Relaxed point defects in HfSn2O6 (Pmn21)

Each is one defect in a periodic cell, named by the atoms that it adds and removes. Nearby atoms may have rearranged, and its site needn't be the most stable one. Unless it was free, the lattice is the bulk crystal's, which may come from another functional.

Sn in place of one O atom (Hf12O71Sn25, charge +5, atomic moments summing to 0.7 μB), loosely relaxed in r2SCAN:
108
Lattice="0 0 9.5793 9.6177 0 0 0 14.3625 0" pbc="T T T"
Sn 3.21 8.381 0.012
Sn 6.406 8.381 0.012
Hf 3.205 13.177 0.03
Hf 6.41 13.178 0.028
Hf 9.614 12.419 0.065
Sn 0.007 1.005 0.213
O 1.426 2.536 0.905
O 8.193 2.534 0.902
O 4.808 2.596 0.878
O 4.807 7.423 0.912
O 1.576 7.523 0.974
O 8.039 7.524 0.975
O 4.808 12.33 1.006
O 1.69 12.24 1.064
O 7.921 12.236 1.063
O 9.617 10.149 1.203
O 3.211 9.854 1.441
O 6.403 9.851 1.442
O 3.063 0.361 1.521
O 6.549 0.359 1.517
O 3.173 4.986 1.466
O 6.442 4.987 1.467
O 9.616 5.114 1.505
Hf 4.807 1.097 2.315
Sn 1.619 6.035 2.402
Sn 4.807 5.97 2.352
Sn 7.997 6.036 2.403
Sn 1.635 10.696 2.449
Sn 4.807 10.732 2.388
Sn 7.98 10.696 2.45
Hf 1.777 1.389 2.766
Hf 7.839 1.383 2.756
O 9.614 2.137 3.341
O 3.22 6.889 3.307
O 6.395 6.89 3.306
O 9.617 11.654 3.332
O 3.389 2.196 3.42
O 6.233 2.194 3.419
O -0.001 6.85 3.376
O 3.217 11.647 3.368
O 6.398 11.646 3.369
O 1.623 4.483 3.806
O 7.992 4.487 3.808
O 1.594 9.23 3.826
O 8.022 9.23 3.827
O 4.808 9.263 3.826
O 4.808 14.032 3.827
O 4.809 4.604 3.891
O 1.592 14.114 3.9
O 8.025 14.111 3.896
Sn 3.243 3.716 4.84
Sn 6.374 3.715 4.84
Sn 9.616 3.711 4.779
Sn 3.231 8.336 4.771
Sn 6.385 8.336 4.77
Sn 9.617 8.319 4.781
Hf 3.232 13.084 4.799
Hf 6.385 13.085 4.799
Hf 9.617 13.068 4.813
O 1.601 2.616 5.616
O 8.016 2.624 5.627
O 4.807 7.41 5.715
O 1.616 7.457 5.721
O 7.999 7.456 5.72
O 1.608 12.205 5.734
O 8.008 12.204 5.733
O 4.809 2.741 5.82
O 4.808 12.233 5.777
O 3.266 9.822 6.213
O 6.35 9.82 6.213
O 9.617 9.795 6.173
O 3.244 0.242 6.29
O 6.374 0.243 6.291
O 9.616 0.247 6.263
O 0 5.05 6.306
O 3.189 5.08 6.311
O 6.425 5.081 6.31
Hf 1.649 1.174 7.009
Hf 7.969 1.177 7.013
Sn 1.648 10.64 7.078
Sn 7.967 10.639 7.077
Hf 4.809 1.254 7.237
Sn 4.808 6.02 7.228
Sn 1.614 6.055 7.19
Sn 8.002 6.054 7.189
Sn 4.808 10.768 7.229
O 9.616 11.531 7.985
O 3.115 2.079 8.149
O 0.001 2.155 8.143
O 3.207 6.922 8.149
O 6.41 6.921 8.149
O 3.155 11.739 8.128
O 6.462 11.74 8.126
O 6.5 2.076 8.153
O 9.616 6.863 8.175
O 1.653 4.544 8.634
O 4.808 4.477 8.616
O 7.962 4.543 8.633
O 1.614 9.279 8.605
O 8.002 9.279 8.605
O 4.808 9.337 8.679
O 1.369 14.084 8.819
O 8.254 14.083 8.826
O 4.806 14.159 8.756
Sn 9.616 3.915 9.522
Sn 3.215 3.582 9.553
Sn 6.4 3.582 9.554
Sn 9.617 8.403 9.554
